Relaxed structures from a DFT study of the C vacancy at the C core of the basal 90° Shockley partial in SiC (P63mc)

They can include metastable forms and reference structures, such as a clean host or a free molecule. Learned potentials proposed many of the starting structures, and made any amorphous part.

The defect in the dipole's cell (C447Si448, charge -1, net moment 1 μB), relaxed in r2SCAN:
895
Lattice="19.5527 -20.1928 -1.5565 17.7566 20.1928 1.5522 0 0 12.3107" pbc="T T T"
C 8.896 -5.497 -0.053
C 17.58 -17.966 -0.021
Si 19.372 -17.342 -0.019
C 19.455 -15.449 -0.017
Si 15.939 -14.798 -0.015
Si 21.244 -14.822 -0.017
C 15.971 -12.909 -0.013
C 21.283 -12.919 -0.015
Si 14.206 -12.28 -0.012
Si 19.513 -12.288 -0.014
Si 24.852 -12.307 -0.018
C 14.207 -10.409 -0.011
C 19.522 -10.396 -0.011
C 24.866 -10.394 -0.012
Si 12.431 -9.798 -0.013
Si 17.743 -9.767 -0.01
Si 23.085 -9.754 -0.011
Si 28.434 -9.761 -0.012
C 12.417 -7.929 -0.017
C 17.723 -7.876 -0.007
C 23.077 -7.842 -0.007
C 28.445 -7.83 -0.007
Si 8.887 -7.346 -0.028
Si 14.174 -7.29 -0.007
Si 19.49 -7.241 -0.006
Si 24.859 -7.196 -0.006
Si 30.238 -7.206 -0.016
C 14.135 -5.418 -0.001
C 19.438 -5.351 -0.003
C 24.831 -5.284 -0.001
C 30.265 -5.288 -0.021
Si 10.654 -4.887 -0.018
Si 5.428 -4.792 -0.024
Si 15.872 -4.75 0
Si 21.201 -4.705 -0.005
Si 32.087 -4.69 -0.014
Si 26.62 -4.617 0.032
C 10.681 -3.067 -0.012
C 5.515 -2.905 -0.018
C 15.768 -2.859 0.011
C 21.084 -2.81 -0.007
C 32.169 -2.784 -0.021
Si 13.971 -2.258 0.015
Si 3.807 -2.229 -0.007
Si 19.261 -2.198 0.001
Si 24.64 -2.115 0.014
Si 30.38 -2.109 -0.031
C 4.026 -0.336 0.017
C 19.046 -0.313 0.005
C 36.016 -0.304 -0.015
Si 5.883 0.259 0.032
Si 17.224 0.307 0.022
C 26.565 -2.683 0.092
C 13.701 -0.375 0.055
Si 11.824 0.203 0.106
Si 27.167 0.536 0.372
C 8.144 -2.955 1.389
Si 25.075 0.534 1.406
C 20.232 -17.977 1.522
C 22.118 -15.461 1.523
C 16.806 -15.435 1.522
Si 18.585 -14.809 1.521
Si 23.919 -14.845 1.52
C 13.325 -12.888 1.527
C 18.623 -12.913 1.524
C 23.953 -12.932 1.523
Si 16.857 -12.284 1.525
Si 22.178 -12.293 1.524
C 11.55 -10.417 1.528
C 16.861 -10.402 1.528
C 22.191 -10.391 1.528
C 27.54 -10.404 1.527
Si 9.773 -9.81 1.525
Si 15.085 -9.782 1.529
Si 20.409 -9.761 1.529
Si 25.761 -9.751 1.527
C 9.768 -7.949 1.515
C 15.066 -7.901 1.53
C 20.393 -7.861 1.532
C 25.764 -7.828 1.532
Si 11.535 -7.337 1.526
Si 16.825 -7.259 1.532
Si 22.168 -7.224 1.532
Si 27.551 -7.186 1.537
C 11.517 -5.486 1.53
C 6.283 -5.433 1.511
C 16.774 -5.375 1.537
C 22.12 -5.329 1.534
C 27.56 -5.266 1.548
Si 8.059 -4.836 1.467
Si 13.242 -4.794 1.535
Si 18.525 -4.726 1.536
Si 23.892 -4.675 1.536
Si 29.388 -4.656 1.532
C 2.906 -2.861 1.528
C 18.409 -2.834 1.54
C 23.775 -2.78 1.538
C 29.458 -2.759 1.531
Si 6.449 -2.269 1.492
Si 11.373 -2.33 1.539
Si 16.601 -2.218 1.548
Si 21.935 -2.174 1.536
Si 33.124 -2.175 1.522
C 6.779 -0.403 1.548
C 1.355 -0.313 1.537
C 21.687 -0.292 1.534
C 33.365 -0.282 1.495
Si 3.169 0.308 1.539
Si 19.884 0.327 1.545
Si 35.167 0.335 1.516
Si 29.928 0.392 1.521
C 8.858 2.046 1.523
C 3.352 2.201 1.536
C 19.718 2.22 1.547
Si 5.179 2.805 1.53
Si 21.461 2.865 1.543
Si 31.858 2.891 1.54
C 10.654 4.624 1.549
C 5.244 4.707 1.533
C 16.056 4.706 1.549
C 21.391 4.749 1.548
C 31.92 4.776 1.54
Si 7.053 5.31 1.52
Si 12.442 5.29 1.55
Si 17.827 5.351 1.547
Si 28.424 5.455 1.547
C 7.075 7.234 1.533
C 12.433 7.213 1.547
C 17.793 7.248 1.546
C 23.116 7.283 1.548
C 28.424 7.318 1.543
Si 10.649 7.849 1.544
Si 16.007 7.865 1.546
Si 21.34 7.889 1.546
Si 26.649 7.914 1.549
C 10.657 9.771 1.545
C 16.007 9.762 1.545
C 21.331 9.767 1.544
C 26.644 9.773 1.54
Si 14.23 10.399 1.546
Si 19.561 10.399 1.543
Si 24.869 10.387 1.541
C 14.256 12.308 1.547
C 19.579 12.291 1.542
C 24.87 12.253 1.534
Si 16.046 12.93 1.545
Si 21.357 12.908 1.538
C 16.104 14.824 1.545
C 21.403 14.79 1.537
Si 17.903 15.452 1.543
C 18.016 17.349 1.545
Si 16.266 17.994 1.544
C 13.161 -2.906 1.552
Si 27.663 -2.093 1.607
C 10.941 -0.473 1.633
C 16.368 -0.334 1.564
Si 14.525 0.272 1.588
C 14.36 2.168 1.562
C 30.082 2.286 1.556
C 24.907 2.385 1.553
Si 10.68 2.689 1.552
Si 16.133 2.813 1.554
Si 26.659 2.989 1.603
C 26.662 4.844 1.574
Si 23.142 5.404 1.553
C 28.157 -0.24 1.736
Si 8.819 0.091 1.91
Si 8.889 -7.34 3.048
C 8.894 -5.481 3.029
Si 5.439 -4.784 3.049
C 5.546 -2.896 3.039
Si 8.921 -2.418 2.979
Si 24.681 -2.119 3.046
C 30.822 -0.25 3.012
C 24.406 -0.237 3.003
Si 32.567 0.359 3.047
Si 7.914 2.767 3.033
C 17.575 -17.965 3.058
Si 19.368 -17.341 3.058
C 19.452 -15.447 3.06
Si 15.949 -14.785 3.063
Si 21.241 -14.82 3.06
C 15.977 -12.901 3.065
C 21.282 -12.918 3.063
Si 14.208 -12.282 3.068
Si 19.511 -12.288 3.064
Si 24.852 -12.304 3.062
C 14.209 -10.411 3.068
C 19.521 -10.396 3.067
C 24.866 -10.392 3.066
Si 12.434 -9.802 3.067
Si 17.742 -9.769 3.068
Si 23.084 -9.752 3.067
Si 28.434 -9.758 3.069
C 12.422 -7.938 3.064
C 17.722 -7.877 3.071
C 23.077 -7.842 3.07
C 28.444 -7.828 3.076
Si 14.175 -7.29 3.067
Si 19.489 -7.242 3.071
Si 24.86 -7.197 3.07
Si 30.238 -7.205 3.077
C 14.137 -5.415 3.07
C 19.436 -5.353 3.074
C 24.833 -5.287 3.071
C 30.267 -5.288 3.084
Si 10.649 -4.873 3.065
Si 15.874 -4.75 3.076
Si 21.199 -4.707 3.073
Si 32.094 -4.698 3.072
Si 26.624 -4.62 3.077
C 10.644 -3.01 3.092
C 15.768 -2.858 3.084
C 21.078 -2.815 3.074
C 32.188 -2.803 3.074
C 26.573 -2.687 3.079
Si 13.97 -2.256 3.091
Si 3.824 -2.229 3.055
Si 19.258 -2.199 3.078
Si 30.417 -2.113 3.068
C 13.658 -0.378 3.141
C 4.033 -0.333 3.065
C 19.036 -0.316 3.076
C 36.008 -0.301 3.065
Si 0.514 0.323 3.077
Si 5.866 0.267 3.055
Si 17.229 0.307 3.088
Si 22.548 0.36 3.052
C 11.632 2.096 3.108
C 6.066 2.165 3.064
C 17.059 2.201 3.088
C 22.349 2.247 3.084
C 32.711 2.253 3.072
C 27.524 2.374 3.149
Si 2.489 2.834 3.079
Si 13.425 2.764 3.1
Si 18.814 2.841 3.083
Si 24.066 2.929 3.103
Si 34.486 2.869 3.069
Si 29.275 2.996 3.091
C 7.941 4.675 3.057
C 13.361 4.67 3.09
C 18.734 4.729 3.084
C 24.026 4.8 3.102
C 29.298 4.847 3.082
Si 9.75 5.281 3.08
Si 15.143 5.326 3.087
Si 20.493 5.373 3.085
Si 25.779 5.444 3.108
Si 31.069 5.432 3.08
C 9.756 7.212 3.084
C 15.116 7.234 3.086
C 20.46 7.263 3.084
C 25.768 7.309 3.092
Si 7.976 7.866 3.077
Si 13.327 7.854 3.085
Si 18.68 7.878 3.083
Si 23.992 7.905 3.087
Si 29.309 7.914 3.083
C 13.331 9.764 3.085
C 18.674 9.767 3.082
C 23.985 9.771 3.08
Si 11.554 10.418 3.084
Si 16.9 10.399 3.083
Si 22.216 10.398 3.08
C 11.572 12.344 3.086
C 16.925 12.298 3.083
C 22.228 12.281 3.077
Si 18.708 12.923 3.081
Si 24.005 12.886 3.071
Si 13.371 12.95 3.084
C 18.766 14.812 3.08
C 13.418 14.851 3.083
Si 20.555 15.439 3.076
Si 15.23 15.467 3.083
C 15.336 17.366 3.081
Si 18.928 17.984 3.083
Si 11.74 0.187 3.188
Si 27.875 0.562 3.443
Si 8.457 0.257 4.327
C 8.09 -3.011 4.531
Si 29.971 0.537 4.47
C 20.232 -17.977 4.594
Si 22.039 -17.357 4.595
C 22.117 -15.46 4.597
C 16.804 -15.437 4.601
Si 18.583 -14.81 4.601
Si 23.917 -14.843 4.596
C 13.322 -12.895 4.606
C 18.623 -12.914 4.603
C 23.951 -12.93 4.6
Si 16.857 -12.284 4.605
Si 22.177 -12.292 4.602
C 11.551 -10.417 4.606
C 16.861 -10.401 4.607
C 22.191 -10.391 4.605
C 27.539 -10.402 4.605
Si 9.774 -9.811 4.601
Si 15.085 -9.78 4.607
Si 20.409 -9.76 4.606
Si 25.761 -9.749 4.606
C 9.77 -7.949 4.589
C 15.065 -7.898 4.608
C 20.394 -7.859 4.609
C 25.762 -7.825 4.61
Si 11.537 -7.338 4.6
Si 16.825 -7.259 4.61
Si 22.17 -7.221 4.609
Si 27.547 -7.177 4.615
C 6.271 -5.451 4.588
C 11.525 -5.484 4.602
C 16.774 -5.375 4.614
C 22.127 -5.324 4.611
C 27.537 -5.242 4.627
Si 8.041 -4.871 4.571
Si 13.259 -4.809 4.615
Si 18.526 -4.727 4.614
Si 23.904 -4.667 4.609
Si 29.343 -4.604 4.609
C 2.916 -2.855 4.598
C 13.204 -2.932 4.632
C 18.41 -2.835 4.617
C 23.809 -2.765 4.601
C 29.34 -2.631 4.604
Si 6.42 -2.277 4.585
Si 16.607 -2.22 4.622
Si 21.947 -2.172 4.605
Si 33.135 -2.175 4.603
C 6.675 -0.384 4.607
C 1.382 -0.313 4.615
C 16.391 -0.335 4.626
C 21.688 -0.293 4.582
C 33.365 -0.283 4.601
Si 3.214 0.303 4.626
Si 14.569 0.278 4.64
Si 19.883 0.327 4.604
Si 35.166 0.336 4.607
Si 25.114 0.386 4.602
C 8.801 2.144 4.566
C 3.369 2.196 4.619
C 14.384 2.174 4.63
C 19.713 2.22 4.621
C 24.954 2.284 4.634
C 30.14 2.388 4.619
Si 10.677 2.699 4.626
Si 5.199 2.793 4.62
Si 16.148 2.819 4.626
Si 21.455 2.865 4.62
Si 31.891 2.933 4.613
C 10.654 4.632 4.626
C 5.251 4.701 4.617
C 16.063 4.711 4.625
C 21.388 4.751 4.623
C 26.659 4.831 4.65
C 31.94 4.805 4.616
Si 7.056 5.315 4.609
Si 12.447 5.296 4.627
Si 17.832 5.354 4.623
Si 23.136 5.417 4.629
Si 28.423 5.444 4.631
C 7.076 7.239 4.616
C 12.434 7.218 4.625
C 17.796 7.251 4.623
C 23.112 7.291 4.625
C 28.424 7.311 4.624
Si 10.651 7.856 4.622
Si 16.01 7.868 4.622
Si 21.338 7.893 4.622
Si 26.65 7.913 4.628
C 10.658 9.776 4.623
C 16.008 9.765 4.622
C 21.33 9.771 4.619
C 26.644 9.771 4.618
Si 14.231 10.403 4.622
Si 19.561 10.402 4.62
Si 24.87 10.388 4.617
C 14.256 12.311 4.622
C 19.582 12.293 4.618
C 24.872 12.258 4.61
Si 16.047 12.931 4.621
Si 21.36 12.912 4.615
C 16.104 14.826 4.621
C 21.412 14.796 4.612
Si 17.904 15.455 4.619
C 18.015 17.352 4.62
Si 16.264 17.995 4.621
Si 11.441 -2.387 4.654
Si 27.38 -2.064 4.674
Si 26.665 2.971 4.676
C 26.891 -0.233 4.799
C 11.037 -0.557 4.864
C 9.522 -0.553 5.564
Si 8.993 -2.382 6.019
C 17.579 -17.966 6.132
Si 19.371 -17.343 6.134
C 19.453 -15.449 6.138
Si 15.939 -14.798 6.14
Si 21.242 -14.822 6.137
C 15.971 -12.909 6.142
C 21.283 -12.918 6.14
Si 14.206 -12.281 6.143
Si 19.512 -12.288 6.142
Si 24.852 -12.304 6.139
C 14.207 -10.41 6.145
C 19.521 -10.396 6.144
C 24.865 -10.392 6.144
Si 12.432 -9.799 6.146
Si 17.743 -9.767 6.145
Si 23.084 -9.752 6.145
Si 28.434 -9.758 6.145
C 12.419 -7.931 6.145
C 17.723 -7.876 6.148
C 23.077 -7.842 6.148
C 28.445 -7.828 6.15
Si 8.889 -7.353 6.128
Si 14.175 -7.29 6.15
Si 19.491 -7.241 6.148
Si 24.859 -7.196 6.149
Si 30.238 -7.205 6.14
C 8.9 -5.507 6.108
C 30.265 -5.288 6.134
Si 10.656 -4.897 6.149
Si 5.428 -4.8 6.125
Si 21.202 -4.706 6.149
Si 32.087 -4.69 6.141
C 5.517 -2.915 6.113
C 21.086 -2.811 6.147
C 32.169 -2.784 6.134
Si 3.816 -2.231 6.143
Si 30.38 -2.109 6.124
C 24.228 -0.261 6.106
C 36.021 -0.303 6.136
C 30.645 -0.218 6.076
Si 0.514 0.323 6.145
Si 22.482 0.35 6.133
Si 32.5 0.369 6.119
Si 7.955 2.749 6.126
C 7.951 4.67 6.148
Si 23.999 12.876 6.149
C 14.139 -5.416 6.157
C 19.439 -5.352 6.151
C 24.831 -5.284 6.154
Si 15.879 -4.753 6.156
Si 26.62 -4.617 6.188
C 10.67 -3.068 6.166
C 15.783 -2.862 6.166
C 26.564 -2.683 6.248
Si 13.999 -2.26 6.173
Si 19.264 -2.199 6.153
Si 24.64 -2.115 6.17
C 13.79 -0.372 6.196
C 4.078 -0.338 6.182
C 19.05 -0.314 6.155
Si 11.995 0.22 6.242
Si 5.96 0.25 6.213
Si 17.233 0.308 6.168
C 11.687 2.12 6.159
C 6.102 2.153 6.168
C 17.06 2.202 6.168
C 22.339 2.246 6.155
C 32.698 2.254 6.15
C 27.512 2.352 6.228
Si 13.459 2.79 6.165
Si 18.816 2.839 6.163
Si 24.06 2.933 6.157
Si 29.266 2.944 6.174
Si 34.482 2.866 6.15
C 13.378 4.687 6.165
C 18.735 4.728 6.163
C 24.023 4.802 6.16
C 29.291 4.816 6.168
Si 9.757 5.291 6.16
Si 15.154 5.336 6.163
Si 20.495 5.373 6.163
Si 25.779 5.441 6.182
Si 31.062 5.421 6.158
C 9.757 7.219 6.161
C 15.122 7.239 6.162
C 20.461 7.263 6.162
C 25.767 7.307 6.168
Si 7.976 7.871 6.157
Si 13.333 7.859 6.161
Si 18.681 7.879 6.161
Si 23.992 7.905 6.164
Si 29.309 7.915 6.16
C 13.335 9.766 6.161
C 18.674 9.767 6.159
C 23.985 9.771 6.157
Si 11.556 10.415 6.163
Si 16.9 10.4 6.161
Si 22.214 10.396 6.157
C 11.578 12.333 6.165
C 16.925 12.299 6.16
C 22.224 12.276 6.154
Si 13.374 12.948 6.164
Si 18.709 12.923 6.157
C 13.424 14.848 6.165
C 18.768 14.814 6.156
Si 20.559 15.441 6.151
Si 15.233 15.466 6.161
C 15.343 17.364 6.161
Si 18.935 17.984 6.157
Si 27.167 0.536 6.528
Si 9.42 0.214 7.366
Si 8.046 -4.856 7.631
C 8.102 -3.009 7.563
C 33.365 -0.282 7.648
Si 25.074 0.534 7.562
C 8.973 2.114 7.594
C 20.229 -17.979 7.673
Si 22.038 -17.36 7.674
C 22.117 -15.462 7.676
C 16.806 -15.435 7.678
Si 18.585 -14.81 7.677
Si 23.918 -14.846 7.672
C 13.326 -12.888 7.683
C 18.624 -12.914 7.68
C 23.952 -12.933 7.677
Si 16.857 -12.285 7.681
Si 22.178 -12.293 7.679
C 11.55 -10.419 7.685
C 16.862 -10.402 7.683
C 22.191 -10.392 7.683
C 27.54 -10.405 7.684
Si 9.774 -9.811 7.682
Si 15.086 -9.782 7.684
Si 20.409 -9.761 7.684
Si 25.761 -9.752 7.683
C 9.769 -7.95 7.671
C 15.069 -7.902 7.685
C 20.393 -7.861 7.687
C 25.764 -7.829 7.687
Si 11.535 -7.332 7.687
Si 16.827 -7.26 7.688
Si 22.168 -7.224 7.687
Si 27.551 -7.186 7.693
C 11.518 -5.477 7.694
C 6.269 -5.448 7.666
C 16.779 -5.376 7.692
C 22.12 -5.329 7.69
C 27.559 -5.266 7.704
Si 13.247 -4.794 7.694
Si 18.529 -4.728 7.692
Si 23.892 -4.675 7.691
Si 29.388 -4.656 7.688
C 2.902 -2.865 7.675
C 13.18 -2.905 7.708
C 18.418 -2.835 7.694
C 23.774 -2.78 7.693
C 29.458 -2.759 7.687
Si 6.397 -2.352 7.666
Si 11.403 -2.321 7.703
Si 16.616 -2.22 7.704
Si 21.935 -2.175 7.692
Si 33.125 -2.175 7.676
C 1.356 -0.314 7.683
C 16.398 -0.334 7.718
C 21.685 -0.293 7.69
Si 3.169 0.305 7.689
Si 14.581 0.281 7.746
Si 19.882 0.327 7.702
Si 35.168 0.335 7.667
Si 29.928 0.392 7.677
C 3.354 2.198 7.688
C 14.379 2.176 7.717
C 19.716 2.22 7.703
C 30.082 2.285 7.711
C 24.906 2.385 7.709
Si 5.184 2.799 7.686
Si 10.754 2.759 7.691
Si 16.145 2.819 7.71
Si 21.46 2.864 7.699
Si 31.858 2.891 7.695
C 5.246 4.704 7.688
C 10.687 4.666 7.699
C 16.063 4.712 7.705
C 21.39 4.749 7.703
C 26.662 4.844 7.73
C 31.92 4.776 7.696
Si 7.053 5.318 7.68
Si 12.466 5.316 7.705
Si 17.832 5.354 7.702
Si 23.142 5.404 7.708
Si 28.423 5.454 7.703
C 7.074 7.24 7.693
C 12.443 7.229 7.702
C 17.796 7.251 7.701
C 23.116 7.283 7.703
C 28.424 7.317 7.698
Si 10.653 7.855 7.701
Si 16.011 7.869 7.702
Si 21.34 7.889 7.701
Si 26.649 7.914 7.705
C 10.659 9.775 7.702
C 16.008 9.765 7.7
C 21.331 9.767 7.697
C 26.644 9.773 7.696
Si 14.231 10.402 7.702
Si 19.561 10.399 7.698
Si 24.869 10.386 7.695
C 14.256 12.309 7.702
C 19.579 12.29 7.696
C 24.87 12.253 7.688
Si 16.047 12.93 7.7
Si 21.356 12.906 7.693
C 16.105 14.825 7.699
C 21.403 14.788 7.689
Si 17.904 15.453 7.695
C 18.018 17.349 7.694
Si 16.269 17.995 7.696
Si 27.663 -2.093 7.763
C 6.728 -0.505 7.836
C 11.166 -0.427 7.764
Si 26.659 2.989 7.758
C 28.157 -0.24 7.892
C 8.21 -0.49 8.552
Si 7.941 2.716 9.15
C 17.576 -17.966 9.213
Si 19.368 -17.342 9.213
C 19.452 -15.448 9.216
Si 15.95 -14.785 9.218
Si 21.241 -14.821 9.214
C 15.977 -12.901 9.221
C 21.282 -12.918 9.218
Si 14.208 -12.282 9.223
Si 19.511 -12.288 9.22
Si 24.856 -12.311 9.216
C 14.209 -10.411 9.224
C 19.521 -10.396 9.223
C 24.868 -10.397 9.221
Si 12.433 -9.801 9.222
Si 17.743 -9.769 9.224
Si 23.086 -9.755 9.222
Si 28.434 -9.76 9.225
C 12.423 -7.937 9.22
C 17.722 -7.877 9.227
C 23.078 -7.843 9.225
C 28.445 -7.829 9.232
Si 8.887 -7.34 9.205
Si 14.177 -7.291 9.222
Si 19.49 -7.242 9.227
Si 24.86 -7.198 9.226
Si 30.238 -7.206 9.233
C 8.885 -5.489 9.185
C 14.143 -5.419 9.224
C 19.437 -5.353 9.231
C 24.833 -5.287 9.227
C 30.267 -5.288 9.239
Si 5.42 -4.811 9.214
Si 10.622 -4.833 9.212
Si 15.879 -4.751 9.231
Si 21.199 -4.708 9.229
Si 32.094 -4.698 9.227
Si 26.623 -4.62 9.232
C 10.589 -2.957 9.219
C 5.502 -2.934 9.21
C 15.783 -2.86 9.238
C 21.079 -2.815 9.231
C 32.189 -2.803 9.229
C 26.572 -2.687 9.235
Si 8.835 -2.283 9.152
Si 13.992 -2.256 9.249
Si 3.796 -2.242 9.216
Si 19.26 -2.2 9.237
Si 24.681 -2.119 9.202
Si 30.418 -2.113 9.223
C 3.971 -0.345 9.235
C 19.036 -0.316 9.238
C 30.823 -0.25 9.167
C 36.004 -0.302 9.216
C 24.405 -0.237 9.159
Si 0.507 0.321 9.227
Si 22.546 0.36 9.208
Si 32.568 0.358 9.201
C 6.064 2.136 9.207
C 17.058 2.202 9.249
C 22.348 2.247 9.24
C 32.711 2.252 9.227
Si 18.813 2.841 9.242
Si 34.487 2.868 9.224
Si 29.275 2.996 9.247
C 7.95 4.645 9.195
C 13.372 4.68 9.245
C 18.734 4.729 9.241
C 29.298 4.847 9.237
Si 9.755 5.277 9.233
Si 15.149 5.332 9.245
Si 20.494 5.373 9.241
Si 31.069 5.432 9.235
C 9.756 7.21 9.238
C 15.12 7.237 9.241
C 20.46 7.262 9.239
C 25.768 7.309 9.247
Si 7.977 7.864 9.235
Si 13.33 7.858 9.244
Si 18.68 7.878 9.239
Si 23.992 7.905 9.242
Si 29.309 7.913 9.238
C 13.333 9.767 9.242
C 18.673 9.766 9.237
C 23.984 9.77 9.235
Si 11.554 10.418 9.242
Si 16.9 10.399 9.239
Si 22.214 10.394 9.235
C 11.572 12.344 9.242
C 16.924 12.298 9.238
C 22.223 12.274 9.232
Si 18.706 12.921 9.236
Si 23.998 12.877 9.227
Si 13.371 12.95 9.24
C 18.763 14.81 9.234
C 13.418 14.851 9.238
Si 20.552 15.433 9.229
Si 15.231 15.467 9.237
C 15.337 17.365 9.234
Si 18.926 17.982 9.233
C 13.727 -0.372 9.293
Si 5.771 0.239 9.252
Si 11.868 0.2 9.34
Si 17.23 0.307 9.256
C 11.661 2.113 9.257
C 27.524 2.374 9.304
Si 13.442 2.777 9.259
Si 24.065 2.929 9.258
C 24.026 4.8 9.258
Si 25.779 5.443 9.263
Si 27.875 0.562 9.599
Si 8.347 0.197 10.374
Si 29.972 0.537 10.625
Si 23.918 -14.845 10.748
C 9.768 -7.948 10.745
Si 11.532 -7.327 10.749
C 6.255 -5.47 10.75
C 11.517 -5.469 10.742
Si 8.018 -4.874 10.716
C 8.033 -3.044 10.67
Si 6.385 -2.299 10.748
C 21.687 -0.293 10.74
C 8.784 2.07 10.688
C 20.23 -17.977 10.751
Si 22.038 -17.357 10.751
C 22.117 -15.46 10.752
C 16.804 -15.437 10.757
Si 18.584 -14.811 10.757
C 13.322 -12.895 10.762
C 18.623 -12.914 10.759
C 23.952 -12.933 10.753
Si 16.857 -12.284 10.761
Si 22.178 -12.293 10.756
C 11.55 -10.417 10.76
C 16.861 -10.402 10.763
C 22.191 -10.392 10.76
C 27.54 -10.408 10.759
Si 9.774 -9.809 10.757
Si 15.086 -9.78 10.762
Si 20.41 -9.761 10.762
Si 25.762 -9.753 10.761
C 15.066 -7.898 10.764
C 20.395 -7.86 10.765
C 25.763 -7.828 10.765
Si 16.825 -7.259 10.766
Si 22.171 -7.222 10.765
Si 27.547 -7.178 10.771
C 16.774 -5.375 10.771
C 22.127 -5.324 10.767
C 27.537 -5.242 10.782
Si 13.258 -4.809 10.764
Si 18.525 -4.727 10.771
Si 23.904 -4.668 10.765
Si 29.343 -4.605 10.764
C 2.903 -2.863 10.761
C 13.211 -2.943 10.772
C 18.409 -2.835 10.776
C 23.809 -2.765 10.757
C 29.341 -2.631 10.759
Si 11.448 -2.376 10.77
Si 16.604 -2.22 10.784
Si 21.947 -2.172 10.762
Si 33.136 -2.176 10.759
Si 27.38 -2.064 10.829
C 6.594 -0.406 10.787
C 1.352 -0.315 10.773
C 16.383 -0.335 10.798
C 33.366 -0.284 10.756
Si 3.166 0.302 10.785
Si 14.554 0.277 10.825
Si 19.882 0.327 10.765
Si 35.166 0.335 10.762
Si 25.115 0.386 10.757
C 3.357 2.195 10.768
C 14.375 2.173 10.799
C 19.712 2.219 10.779
C 24.954 2.284 10.79
C 30.14 2.387 10.775
Si 10.661 2.664 10.772
Si 5.192 2.791 10.761
Si 16.141 2.816 10.79
Si 21.454 2.865 10.777
Si 31.892 2.933 10.769
Si 26.665 2.971 10.831
C 10.645 4.611 10.776
C 5.249 4.696 10.764
C 16.061 4.709 10.783
C 21.388 4.75 10.779
C 26.659 4.83 10.805
C 31.94 4.804 10.771
Si 7.063 5.285 10.758
Si 12.44 5.286 10.781
Si 17.83 5.353 10.781
Si 23.135 5.416 10.784
Si 28.423 5.444 10.786
C 7.079 7.22 10.769
C 12.431 7.211 10.779
C 17.795 7.25 10.779
C 23.112 7.29 10.781
C 28.424 7.31 10.779
Si 10.649 7.849 10.779
Si 16.009 7.866 10.78
Si 21.337 7.891 10.778
Si 26.65 7.913 10.783
C 10.658 9.771 10.779
C 16.008 9.763 10.779
C 21.328 9.767 10.774
C 26.644 9.771 10.774
Si 14.23 10.402 10.78
Si 19.559 10.398 10.776
Si 24.87 10.386 10.773
C 14.255 12.31 10.779
C 19.576 12.288 10.774
C 24.87 12.254 10.766
Si 16.046 12.93 10.777
Si 21.352 12.902 10.771
C 16.103 14.825 10.776
C 21.396 14.782 10.768
Si 17.903 15.453 10.773
C 18.014 17.351 10.773
Si 16.263 17.994 10.774
C 11.084 -0.556 10.905
C 26.891 -0.233 10.955
C 9.582 -0.794 11.168
Si 9.029 -2.329 12.059
C 30.645 -0.218 12.232
C 24.23 -0.261 12.261
Si 0.506 0.323 12.308
Si 22.484 0.351 12.288
Si 32.501 0.369 12.275
C 6.063 2.15 12.309
C 11.631 2.103 12.33
C 17.056 2.2 12.328
C 22.34 2.246 12.311
C 32.699 2.254 12.306
Si 7.923 2.672 12.281
Si 13.421 2.77 12.329
Si 18.813 2.838 12.321
Si 24.06 2.933 12.312
Si 29.267 2.944 12.329
Si 34.483 2.865 12.306
C 7.95 4.622 12.302
C 13.361 4.672 12.322
C 18.733 4.727 12.32
C 24.024 4.802 12.316
C 29.291 4.816 12.323
Si 9.747 5.262 12.314
Si 15.142 5.327 12.32
Si 20.494 5.372 12.319
Si 25.779 5.441 12.337
Si 31.062 5.421 12.313
C 9.754 7.202 12.316
C 15.116 7.233 12.318
C 20.46 7.262 12.318
C 25.767 7.307 12.324
Si 13.326 7.85 12.318
Si 7.977 7.861 12.309
Si 18.679 7.877 12.318
Si 23.992 7.904 12.32
Si 29.309 7.916 12.315
C 13.333 9.76 12.318
C 18.673 9.765 12.316
C 23.984 9.77 12.313
Si 11.556 10.412 12.318
Si 16.9 10.398 12.317
Si 22.212 10.392 12.313
C 11.578 12.332 12.32
C 16.924 12.298 12.316
C 22.218 12.268 12.31
Si 13.374 12.947 12.32
Si 18.707 12.921 12.314
Si 23.992 12.867 12.307
C 13.424 14.847 12.32
C 18.763 14.811 12.313
Si 20.552 15.435 12.31
Si 15.233 15.466 12.316
C 15.343 17.364 12.316
Si 18.924 17.982 12.316
C 27.512 2.352 12.383
